Relaxed structures from a DFT study of these cases:
- a 2-atom Cu cluster on bare NiSi(010), in the setting Pnma, whose b is the shortest axis
- a single Cu adatom on bare NiSi(010), in the setting Pnma, whose b is the shortest axis
- a 3-atom Cu cluster on bare NiSi(010), in the setting Pnma, whose b is the shortest axis

They can include metastable forms and reference structures, such as a clean host or a free molecule. Learned potentials proposed many of the starting structures, and made any amorphous part.

A clean slab (40 Ni and 40 Si atoms), relaxed in r2SCAN+rVV10 with the first 32 atoms held:
80
Lattice="10.1792 0 0 0 11.0949 0 0 0 25.1" pbc="T T F"
Si 4.181 0.468 2
Si 9.271 0.468 2
Si 1.636 2.305 2
Si 6.726 2.305 2
Ni 5.048 3.819 2
Ni 10.138 3.819 2
Ni 2.503 4.502 2
Ni 7.593 4.502 2
Si 4.181 6.016 2
Si 9.271 6.016 2
Si 1.636 7.853 2
Si 6.726 7.853 2
Ni 5.048 9.367 2
Ni 10.138 9.367 2
Ni 2.503 10.049 2
Ni 7.593 10.049 2
Ni 2.586 1.045 3.674
Ni 7.676 1.045 3.674
Ni 0.041 1.728 3.674
Ni 5.131 1.728 3.674
Si 3.453 3.242 3.674
Si 8.543 3.242 3.674
Si 0.908 5.079 3.674
Si 5.998 5.079 3.674
Ni 2.586 6.593 3.674
Ni 7.676 6.593 3.674
Ni 0.041 7.276 3.674
Ni 5.131 7.276 3.674
Si 3.453 8.79 3.674
Si 8.543 8.79 3.674
Si 0.908 10.627 3.674
Si 5.998 10.627 3.674
Si 4.181 5.867 5.211
Si 9.27 5.867 5.211
Si 1.636 8.002 5.211
Si 6.726 8.002 5.211
Si 4.163 0.564 5.422
Si 9.253 0.564 5.422
Si 1.618 2.21 5.422
Si 6.708 2.21 5.422
Ni 5.029 3.734 5.371
Ni 10.119 3.734 5.371
Ni 2.475 4.411 5.354
Ni 7.564 4.411 5.354
Ni 5.019 9.458 5.354
Ni 10.109 9.458 5.354
Ni 2.484 10.134 5.371
Ni 7.574 10.134 5.371
Ni 2.586 6.609 6.667
Ni 7.675 6.609 6.667
Ni 0.041 7.26 6.667
Ni 5.13 7.26 6.667
Si 0.886 5.15 6.928
Si 5.976 5.15 6.928
Si 3.431 8.718 6.928
Si 8.521 8.718 6.928
Ni 2.539 1.099 7.239
Ni 7.628 1.099 7.239
Ni 5.083 1.675 7.239
Ni 10.173 1.675 7.239
Si 3.476 3.316 7.164
Si 8.566 3.316 7.164
Si 0.932 10.553 7.164
Si 6.021 10.553 7.164
Ni 2.465 4.919 8.537
Ni 7.554 4.919 8.537
Ni 5.009 8.95 8.537
Ni 10.099 8.95 8.537
Si 4.13 0.029 8.642
Si 9.219 0.029 8.642
Si 1.585 2.744 8.642
Si 6.675 2.744 8.642
Ni 4.97 4.168 8.606
Ni 10.06 4.168 8.606
Si 4.27 6.393 8.612
Si 9.36 6.393 8.612
Si 1.726 7.476 8.612
Si 6.815 7.476 8.612
Ni 2.426 9.701 8.606
Ni 7.515 9.701 8.606

A slab (1 Cu, 40 Ni and 40 Si atoms), relaxed in r2SCAN+rVV10 with the first 32 atoms held:
81
Lattice="10.1792 0 0 0 11.0949 0 0 0 25.1" pbc="T T F"
Si 4.181 0.468 2
Si 9.271 0.468 2
Si 1.636 2.305 2
Si 6.726 2.305 2
Ni 5.048 3.819 2
Ni 10.138 3.819 2
Ni 2.504 4.502 2
Ni 7.593 4.502 2
Si 4.181 6.016 2
Si 9.271 6.016 2
Si 1.636 7.853 2
Si 6.726 7.853 2
Ni 5.048 9.367 2
Ni 10.138 9.367 2
Ni 2.504 10.049 2
Ni 7.593 10.049 2
Ni 2.586 1.046 3.674
Ni 7.676 1.046 3.674
Ni 0.041 1.728 3.674
Ni 5.131 1.728 3.674
Si 3.453 3.242 3.674
Si 8.543 3.242 3.674
Si 0.908 5.079 3.674
Si 5.998 5.079 3.674
Ni 2.586 6.593 3.674
Ni 7.676 6.593 3.674
Ni 0.041 7.276 3.674
Ni 5.131 7.276 3.674
Si 3.453 8.79 3.674
Si 8.543 8.79 3.674
Si 0.908 10.627 3.674
Si 5.998 10.627 3.674
Si 4.18 5.87 5.212
Si 9.278 5.888 5.231
Si 1.633 7.988 5.214
Si 6.731 8.002 5.221
Ni 10.105 9.437 5.337
Si 9.256 0.547 5.417
Si 4.164 0.562 5.424
Si 1.613 2.233 5.392
Si 6.707 2.208 5.433
Ni 5.028 3.736 5.385
Ni 10.117 3.75 5.359
Ni 2.472 4.416 5.352
Ni 7.572 4.416 5.363
Ni 5.021 9.46 5.358
Ni 2.487 10.122 5.358
Ni 7.573 10.132 5.382
Ni 2.589 6.602 6.668
Ni 7.685 6.622 6.693
Ni 0.053 7.267 6.721
Ni 5.13 7.268 6.669
Si 0.895 5.139 6.938
Si 5.98 5.162 6.924
Si 3.423 8.719 6.928
Si 8.551 8.747 6.958
Ni 2.547 1.101 7.148
Si 0.93 10.515 7.126
Ni 7.638 1.087 7.248
Ni 0.021 1.687 7.173
Si 3.414 3.302 7.176
Si 8.595 3.3 7.162
Si 5.998 10.569 7.176
Ni 5.06 1.67 7.269
Ni 7.562 4.875 8.515
Ni 5 8.973 8.539
Si 6.676 2.717 8.618
Ni 4.964 4.13 8.566
Ni 10.056 4.198 8.626
Ni 2.458 4.943 8.572
Si 4.296 6.363 8.603
Si 1.718 7.435 8.629
Si 6.82 7.538 8.607
Ni 10.13 8.996 8.596
Ni 7.526 9.755 8.6
Si 4.065 0.047 8.696
Si 9.312 6.416 8.653
Ni 2.433 9.636 8.658
Si 9.211 0.113 8.753
Si 1.601 2.778 8.797
Cu 1.242 0.571 9.257

A clean slab (40 Ni and 40 Si atoms), relaxed in RPBE with the first 32 atoms held:
80
Lattice="10.1792 0 0 0 11.0949 0 0 0 25.1" pbc="T T F"
Si 4.181 0.468 2
Si 9.271 0.468 2
Si 1.636 2.305 2
Si 6.726 2.305 2
Ni 5.048 3.819 2
Ni 10.138 3.819 2
Ni 2.503 4.502 2
Ni 7.593 4.502 2
Si 4.181 6.016 2
Si 9.271 6.016 2
Si 1.636 7.853 2
Si 6.726 7.853 2
Ni 5.048 9.367 2
Ni 10.138 9.367 2
Ni 2.503 10.049 2
Ni 7.593 10.049 2
Ni 2.586 1.045 3.674
Ni 7.676 1.045 3.674
Ni 0.041 1.728 3.674
Ni 5.131 1.728 3.674
Si 3.453 3.242 3.674
Si 8.543 3.242 3.674
Si 0.908 5.079 3.674
Si 5.998 5.079 3.674
Ni 2.586 6.593 3.674
Ni 7.676 6.593 3.674
Ni 0.041 7.276 3.674
Ni 5.131 7.276 3.674
Si 3.453 8.79 3.674
Si 8.543 8.79 3.674
Si 0.908 10.626 3.674
Si 5.998 10.626 3.674
Si 4.192 5.91 5.308
Si 9.281 5.91 5.308
Si 1.647 7.958 5.308
Si 6.737 7.958 5.308
Ni 5.024 3.729 5.434
Ni 10.113 3.729 5.434
Ni 2.475 4.413 5.414
Ni 7.565 4.413 5.414
Ni 5.02 9.456 5.414
Ni 10.11 9.456 5.414
Ni 2.479 10.14 5.434
Ni 7.569 10.14 5.434
Si 4.173 0.601 5.511
Si 9.262 0.601 5.511
Si 1.628 2.173 5.511
Si 6.718 2.173 5.511
Ni 2.605 6.611 6.853
Ni 7.695 6.611 6.853
Ni 0.06 7.257 6.853
Ni 5.15 7.257 6.853
Si 0.902 5.095 7.075
Si 5.992 5.095 7.075
Si 3.447 8.774 7.075
Si 8.537 8.774 7.075
Si 3.47 3.368 7.296
Si 8.56 3.368 7.296
Si 0.925 10.5 7.296
Si 6.015 10.5 7.296
Ni 2.552 1.094 7.389
Ni 7.642 1.094 7.389
Ni 0.007 1.679 7.389
Ni 5.097 1.679 7.389
Ni 4.97 4.16 8.832
Ni 10.059 4.16 8.832
Ni 2.456 4.953 8.808
Ni 7.546 4.953 8.808
Ni 5.001 8.916 8.808
Ni 10.091 8.916 8.808
Ni 2.425 9.709 8.832
Ni 7.515 9.709 8.832
Si 4.169 0.051 8.867
Si 9.258 0.051 8.867
Si 1.624 2.723 8.867
Si 6.714 2.723 8.867
Si 4.314 6.412 8.871
Si 9.404 6.412 8.871
Si 1.769 7.457 8.871
Si 6.859 7.457 8.871

A slab (1 Cu, 40 Ni and 40 Si atoms), relaxed in RPBE with the first 32 atoms held:
81
Lattice="10.1792 0 0 0 11.0949 0 0 0 25.1" pbc="T T F"
Si 4.181 0.468 2
Si 9.271 0.468 2
Si 1.636 2.305 2
Si 6.726 2.305 2
Ni 5.048 3.819 2
Ni 10.138 3.819 2
Ni 2.504 4.502 2
Ni 7.593 4.502 2
Si 4.181 6.016 2
Si 9.271 6.016 2
Si 1.636 7.853 2
Si 6.726 7.853 2
Ni 5.048 9.367 2
Ni 10.138 9.367 2
Ni 2.504 10.049 2
Ni 7.593 10.049 2
Ni 2.586 1.046 3.674
Ni 7.676 1.046 3.674
Ni 0.041 1.728 3.674
Ni 5.131 1.728 3.674
Si 3.453 3.242 3.674
Si 8.543 3.242 3.674
Si 0.908 5.079 3.674
Si 5.998 5.079 3.674
Ni 2.586 6.593 3.674
Ni 7.676 6.593 3.674
Ni 0.041 7.276 3.674
Ni 5.131 7.276 3.674
Si 3.453 8.79 3.674
Si 8.543 8.79 3.674
Si 0.908 10.627 3.674
Si 5.998 10.627 3.674
Si 4.193 5.907 5.303
Si 9.285 5.93 5.323
Si 1.642 7.948 5.307
Si 6.743 7.959 5.313
Ni 5.022 3.726 5.444
Ni 10.111 3.746 5.425
Ni 2.474 4.411 5.416
Ni 7.568 4.42 5.417
Ni 10.107 9.443 5.406
Ni 5.023 9.457 5.414
Ni 2.478 10.131 5.429
Ni 7.57 10.14 5.447
Si 4.171 0.598 5.515
Si 9.266 0.589 5.507
Si 1.619 2.191 5.482
Si 6.717 2.173 5.52
Ni 2.611 6.604 6.843
Ni 5.154 7.258 6.845
Ni 7.701 6.619 6.873
Ni 0.07 7.266 6.896
Si 0.91 5.091 7.076
Si 5.991 5.1 7.071
Si 3.447 8.765 7.059
Si 8.557 8.794 7.099
Ni 2.553 1.101 7.311
Ni 0.021 1.702 7.326
Si 3.419 3.353 7.309
Si 8.576 3.366 7.292
Si 0.922 10.48 7.28
Si 5.99 10.517 7.302
Ni 7.642 1.092 7.398
Ni 5.074 1.675 7.421
Si 6.706 2.703 8.848
Ni 4.959 4.132 8.806
Ni 10.053 4.209 8.839
Ni 7.544 4.919 8.793
Ni 2.456 4.987 8.833
Ni 4.999 8.934 8.799
Ni 7.515 9.745 8.824
Si 4.105 0.063 8.913
Si 9.215 0.134 8.948
Si 4.345 6.394 8.857
Si 9.35 6.452 8.91
Si 1.752 7.41 8.872
Si 6.86 7.497 8.866
Ni 10.115 8.968 8.852
Ni 2.449 9.622 8.862
Si 1.64 2.786 8.996
Cu 1.254 0.578 9.546

A slab (2 Cu, 40 Ni and 40 Si atoms), relaxed in r2SCAN+rVV10 with the first 32 atoms held:
82
Lattice="10.1792 0 0 0 11.0949 0 0 0 25.1" pbc="T T F"
Si 4.181 0.468 2
Si 9.271 0.468 2
Si 1.636 2.305 2
Si 6.726 2.305 2
Ni 5.048 3.819 2
Ni 10.138 3.819 2
Ni 2.504 4.502 2
Ni 7.593 4.502 2
Si 4.181 6.016 2
Si 9.271 6.016 2
Si 1.636 7.853 2
Si 6.726 7.853 2
Ni 5.048 9.367 2
Ni 10.138 9.367 2
Ni 2.504 10.049 2
Ni 7.593 10.049 2
Ni 2.586 1.046 3.674
Ni 7.676 1.046 3.674
Ni 0.041 1.728 3.674
Ni 5.131 1.728 3.674
Si 3.453 3.242 3.674
Si 8.543 3.242 3.674
Si 0.908 5.079 3.674
Si 5.998 5.079 3.674
Ni 2.586 6.593 3.674
Ni 7.676 6.593 3.674
Ni 0.041 7.276 3.674
Ni 5.131 7.276 3.674
Si 3.453 8.79 3.674
Si 8.543 8.79 3.674
Si 0.908 10.627 3.674
Si 5.998 10.627 3.674
Si 4.183 0.309 5.212
Si 9.271 0.329 5.21
Si 6.724 2.446 5.222
Si 1.637 2.456 5.201
Ni 10.099 3.899 5.339
Ni 7.562 9.97 5.34
Ni 5.021 3.917 5.365
Ni 2.485 4.587 5.377
Ni 7.567 4.577 5.375
Si 4.159 6.128 5.449
Si 9.244 6.083 5.388
Si 1.629 7.769 5.412
Si 6.713 7.764 5.436
Ni 5.026 9.275 5.393
Ni 10.123 9.296 5.354
Ni 2.475 9.951 5.369
Ni 2.586 1.058 6.651
Ni 7.683 1.061 6.689
Ni 0.054 1.719 6.66
Ni 5.127 1.702 6.674
Si 3.42 3.167 6.921
Si 8.541 3.176 6.937
Si 0.886 10.698 6.927
Si 6.001 10.674 6.941
Si 0.87 4.993 7.147
Ni 0.027 7.232 7.077
Si 6.033 5.031 7.171
Ni 7.661 6.639 7.217
Ni 2.532 6.651 7.237
Si 3.412 8.839 7.216
Si 8.609 8.916 7.152
Ni 5.09 7.231 7.299
Ni 5.005 3.442 8.509
Si 4.312 0.762 8.598
Si 9.311 0.972 8.644
Si 1.766 1.931 8.606
Si 6.728 1.853 8.642
Ni 10.102 3.359 8.594
Ni 7.475 4.066 8.623
Ni 2.415 4.171 8.607
Ni 5.002 9.637 8.584
Ni 2.456 10.498 8.566
Ni 7.576 10.469 8.58
Si 4.113 5.599 8.675
Ni 10.05 9.883 8.681
Si 9.149 5.497 8.825
Si 6.744 8.232 8.758
Si 1.51 8.373 8.862
Cu 1.12 6.178 9.303
Cu 9.033 7.729 9.265

A slab (2 Cu, 40 Ni and 40 Si atoms), relaxed in RPBE with the first 32 atoms held:
82
Lattice="10.1792 0 0 0 11.0949 0 0 0 25.1" pbc="T T F"
Si 4.181 0.468 2
Si 9.271 0.468 2
Si 1.636 2.305 2
Si 6.726 2.305 2
Ni 5.048 3.819 2
Ni 10.138 3.819 2
Ni 2.504 4.502 2
Ni 7.593 4.502 2
Si 4.181 6.016 2
Si 9.271 6.016 2
Si 1.636 7.853 2
Si 6.726 7.853 2
Ni 5.048 9.367 2
Ni 10.138 9.367 2
Ni 2.504 10.049 2
Ni 7.593 10.049 2
Ni 2.586 1.046 3.674
Ni 7.676 1.046 3.674
Ni 0.041 1.728 3.674
Ni 5.131 1.728 3.674
Si 3.453 3.242 3.674
Si 8.543 3.242 3.674
Si 0.908 5.079 3.674
Si 5.998 5.079 3.674
Ni 2.586 6.593 3.674
Ni 7.676 6.593 3.674
Ni 0.041 7.276 3.674
Ni 5.131 7.276 3.674
Si 3.453 8.79 3.674
Si 8.543 8.79 3.674
Si 0.908 10.627 3.674
Si 5.998 10.627 3.674
Si 4.2 0.35 5.304
Si 9.276 0.374 5.309
Si 1.644 2.421 5.293
Si 6.737 2.399 5.319
Ni 5.02 3.912 5.417
Ni 10.103 3.909 5.411
Ni 2.478 4.6 5.441
Ni 7.563 4.581 5.441
Ni 10.114 9.288 5.426
Ni 2.479 9.951 5.424
Ni 7.56 9.969 5.405
Si 9.252 6.127 5.478
Si 4.172 6.163 5.538
Si 1.632 7.729 5.502
Si 6.722 7.727 5.518
Ni 5.021 9.266 5.458
Ni 2.61 1.065 6.819
Ni 0.074 1.722 6.85
Ni 7.703 1.058 6.886
Ni 5.151 1.699 6.856
Si 3.44 3.222 7.06
Si 8.551 3.225 7.078
Si 6.008 10.621 7.092
Si 0.911 10.654 7.051
Si 0.886 4.955 7.3
Si 6.009 4.963 7.301
Ni 0.02 7.239 7.252
Si 3.418 8.893 7.338
Si 8.582 8.953 7.298
Ni 7.655 6.625 7.357
Ni 2.537 6.658 7.394
Ni 5.092 7.225 7.456
Si 1.799 1.9 8.848
Ni 4.987 3.39 8.787
Ni 2.429 4.148 8.842
Ni 7.477 4.073 8.837
Ni 4.985 9.652 8.822
Ni 2.456 10.542 8.82
Ni 7.565 10.479 8.845
Si 4.341 0.812 8.855
Si 9.334 0.997 8.903
Si 6.769 1.836 8.911
Ni 10.104 3.349 8.851
Si 4.14 5.616 8.913
Ni 10.066 9.893 8.871
Si 9.178 5.53 8.98
Si 6.732 8.2 8.965
Si 1.56 8.371 9.049
Cu 1.168 6.175 9.617
Cu 9.009 7.757 9.57

A slab (3 Cu, 40 Ni and 40 Si atoms), relaxed in r2SCAN+rVV10 with the first 32 atoms held:
83
Lattice="10.1792 0 0 0 11.0949 0 0 0 25.1" pbc="T T F"
Si 4.181 0.468 2
Si 9.271 0.468 2
Si 1.636 2.305 2
Si 6.726 2.305 2
Ni 5.048 3.819 2
Ni 10.138 3.819 2
Ni 2.504 4.502 2
Ni 7.593 4.502 2
Si 4.181 6.016 2
Si 9.271 6.016 2
Si 1.636 7.853 2
Si 6.726 7.853 2
Ni 5.048 9.367 2
Ni 10.138 9.367 2
Ni 2.504 10.049 2
Ni 7.593 10.049 2
Ni 2.586 1.046 3.674
Ni 7.676 1.046 3.674
Ni 0.041 1.728 3.674
Ni 5.131 1.728 3.674
Si 3.453 3.242 3.674
Si 8.543 3.242 3.674
Si 0.908 5.079 3.674
Si 5.998 5.079 3.674
Ni 2.586 6.593 3.674
Ni 7.676 6.593 3.674
Ni 0.041 7.276 3.674
Ni 5.131 7.276 3.674
Si 3.453 8.79 3.674
Si 8.543 8.79 3.674
Si 0.908 10.627 3.674
Si 5.998 10.627 3.674
Si 4.176 0.328 5.219
Si 9.277 0.338 5.223
Si 1.64 2.426 5.221
Si 6.72 2.437 5.227
Ni 10.106 3.887 5.333
Ni 2.499 4.557 5.341
Ni 7.567 9.976 5.341
Ni 5.03 3.917 5.38
Ni 7.566 4.573 5.376
Si 4.186 6.11 5.428
Si 9.235 6.078 5.383
Si 1.625 7.781 5.409
Ni 5.025 9.284 5.388
Ni 10.123 9.3 5.371
Ni 2.458 9.973 5.356
Si 6.718 7.773 5.452
Ni 2.588 1.042 6.709
Ni 7.675 1.059 6.699
Ni 0.063 1.703 6.692
Ni 5.121 1.71 6.698
Si 3.418 3.173 6.928
Si 8.544 3.175 6.93
Si 5.982 10.672 6.94
Ni 0.022 7.195 7.043
Si 0.886 10.66 6.995
Si 0.906 5.003 7.121
Ni 2.601 6.562 7.079
Si 3.377 8.862 7.132
Si 6.011 5.078 7.192
Si 8.68 8.981 7.183
Ni 7.66 6.685 7.279
Ni 5.103 7.255 7.299
Ni 5 3.496 8.514
Si 4.317 0.745 8.617
Si 1.756 1.944 8.64
Si 6.719 1.949 8.618
Ni 10.107 3.39 8.573
Ni 2.404 4.175 8.601
Ni 7.517 4.157 8.595
Ni 4.981 9.619 8.602
Ni 2.458 10.457 8.645
Ni 7.537 10.495 8.591
Si 9.196 1.128 8.697
Si 4.089 5.626 8.78
Si 9.257 5.57 8.767
Si 6.781 8.288 8.758
Ni 9.977 10.087 8.816
Cu 1.264 6.387 9.227
Cu 3.372 7.803 9.218
Cu 9.153 7.809 9.285
Si 1.267 8.658 9.567

A slab (3 Cu, 40 Ni and 40 Si atoms), relaxed in r2SCAN+rVV10 with the first 32 atoms held:
83
Lattice="10.1792 0 0 0 11.0949 0 0 0 25.1" pbc="T T F"
Si 4.181 0.468 2
Si 9.271 0.468 2
Si 1.636 2.305 2
Si 6.726 2.305 2
Ni 5.048 3.819 2
Ni 10.138 3.819 2
Ni 2.504 4.502 2
Ni 7.593 4.502 2
Si 4.181 6.016 2
Si 9.271 6.016 2
Si 1.636 7.853 2
Si 6.726 7.853 2
Ni 5.048 9.367 2
Ni 10.138 9.367 2
Ni 2.504 10.049 2
Ni 7.593 10.049 2
Ni 2.586 1.046 3.674
Ni 7.676 1.046 3.674
Ni 0.041 1.728 3.674
Ni 5.131 1.728 3.674
Si 3.453 3.242 3.674
Si 8.543 3.242 3.674
Si 0.908 5.079 3.674
Si 5.998 5.079 3.674
Ni 2.586 6.593 3.674
Ni 7.676 6.593 3.674
Ni 0.041 7.276 3.674
Ni 5.131 7.276 3.674
Si 3.453 8.79 3.674
Si 8.543 8.79 3.674
Si 0.908 10.627 3.674
Si 5.998 10.627 3.674
Ni 5.043 3.771 5.34
Ni 2.492 4.474 5.33
Ni 7.575 4.459 5.324
Si 9.276 5.928 5.252
Si 4.207 5.952 5.284
Si 1.638 7.93 5.277
Si 6.688 7.904 5.286
Ni 7.574 10.079 5.339
Si 4.136 0.513 5.374
Si 9.261 0.539 5.414
Si 1.632 2.27 5.421
Si 6.717 2.256 5.392
Ni 10.119 3.769 5.38
Ni 5.021 9.403 5.352
Ni 10.13 9.441 5.382
Ni 2.484 10.084 5.38
Ni 2.605 6.59 6.825
Ni 7.701 6.594 6.805
Ni 0.03 7.271 6.799
Si 8.505 8.749 6.939
Ni 5.091 1.682 7.006
Si 6.055 5.036 6.959
Si 0.903 5.12 6.963
Ni 5.174 7.16 6.953
Si 3.481 8.711 6.968
Ni 7.678 1.038 7.063
Si 8.464 3.317 7.086
Si 3.586 3.464 7.122
Si 5.973 10.593 7.101
Si 0.913 10.67 7.142
Ni 2.564 1.16 7.217
Ni 0.008 1.732 7.249
Ni 10.076 9.192 8.507
Ni 10.066 4.019 8.588
Ni 2.463 4.804 8.614
Ni 5.01 9.04 8.621
Ni 2.419 9.797 8.569
Ni 7.5 9.853 8.577
Si 4.137 0.129 8.727
Si 1.657 2.673 8.739
Ni 7.574 4.838 8.654
Si 9.428 6.215 8.675
Si 1.543 7.616 8.661
Si 6.894 7.647 8.668
Si 9.185 0.196 8.768
Ni 4.875 4.743 8.77
Si 3.874 6.849 8.923
Cu 6.286 0.951 9.21
Cu 8.37 2.334 9.206
Cu 4.016 2.404 9.248
Si 6.259 3.229 9.59

A slab (3 Cu, 40 Ni and 40 Si atoms), relaxed in RPBE with the first 32 atoms held:
83
Lattice="10.1792 0 0 0 11.0949 0 0 0 25.1" pbc="T T F"
Si 4.181 0.468 2
Si 9.271 0.468 2
Si 1.636 2.305 2
Si 6.726 2.305 2
Ni 5.048 3.819 2
Ni 10.138 3.819 2
Ni 2.504 4.502 2
Ni 7.593 4.502 2
Si 4.181 6.016 2
Si 9.271 6.016 2
Si 1.636 7.853 2
Si 6.726 7.853 2
Ni 5.048 9.367 2
Ni 10.138 9.367 2
Ni 2.504 10.049 2
Ni 7.593 10.049 2
Ni 2.586 1.046 3.674
Ni 7.676 1.046 3.674
Ni 0.041 1.728 3.674
Ni 5.131 1.728 3.674
Si 3.453 3.242 3.674
Si 8.543 3.242 3.674
Si 0.908 5.079 3.674
Si 5.998 5.079 3.674
Ni 2.586 6.593 3.674
Ni 7.676 6.593 3.674
Ni 0.041 7.276 3.674
Ni 5.131 7.276 3.674
Si 3.453 8.79 3.674
Si 8.543 8.79 3.674
Si 0.908 10.627 3.674
Si 5.998 10.627 3.674
Si 9.286 5.933 5.31
Si 1.656 7.919 5.343
Ni 5.028 3.754 5.42
Ni 7.572 4.431 5.394
Ni 2.484 4.459 5.396
Si 4.215 5.97 5.353
Si 6.69 7.895 5.351
Ni 5.016 9.431 5.419
Ni 10.126 9.455 5.438
Ni 7.568 10.098 5.404
Si 4.145 0.579 5.476
Si 9.272 0.586 5.513
Si 1.637 2.218 5.513
Si 6.722 2.202 5.484
Ni 10.109 3.743 5.452
Ni 2.48 10.11 5.45
Ni 2.629 6.601 6.943
Ni 7.716 6.595 6.893
Ni 0.05 7.271 6.892
Si 6.07 4.995 7.083
Si 0.909 5.087 7.083
Ni 5.19 7.164 7.073
Si 3.494 8.759 7.094
Si 8.507 8.783 7.061
Ni 7.683 1.038 7.236
Ni 5.1 1.703 7.193
Si 8.457 3.366 7.273
Si 3.551 3.529 7.301
Si 0.912 10.577 7.313
Si 5.98 10.55 7.261
Ni 2.556 1.157 7.378
Ni 0.013 1.714 7.436
Ni 10.058 4.101 8.817
Ni 10.05 9.051 8.776
Ni 2.419 9.704 8.821
Ni 7.495 9.762 8.817
Si 4.123 0.118 8.926
Ni 2.42 4.942 8.879
Ni 7.551 4.965 8.913
Si 9.431 6.342 8.879
Si 1.565 7.481 8.885
Si 6.904 7.502 8.901
Ni 5.021 9.01 8.867
Si 9.211 0.128 8.988
Si 1.659 2.702 8.965
Ni 4.902 4.745 8.957
Si 3.955 6.869 9.148
Cu 6.3 0.895 9.489
Cu 8.434 2.308 9.463
Cu 4.006 2.405 9.536
Si 6.3 3.223 9.82
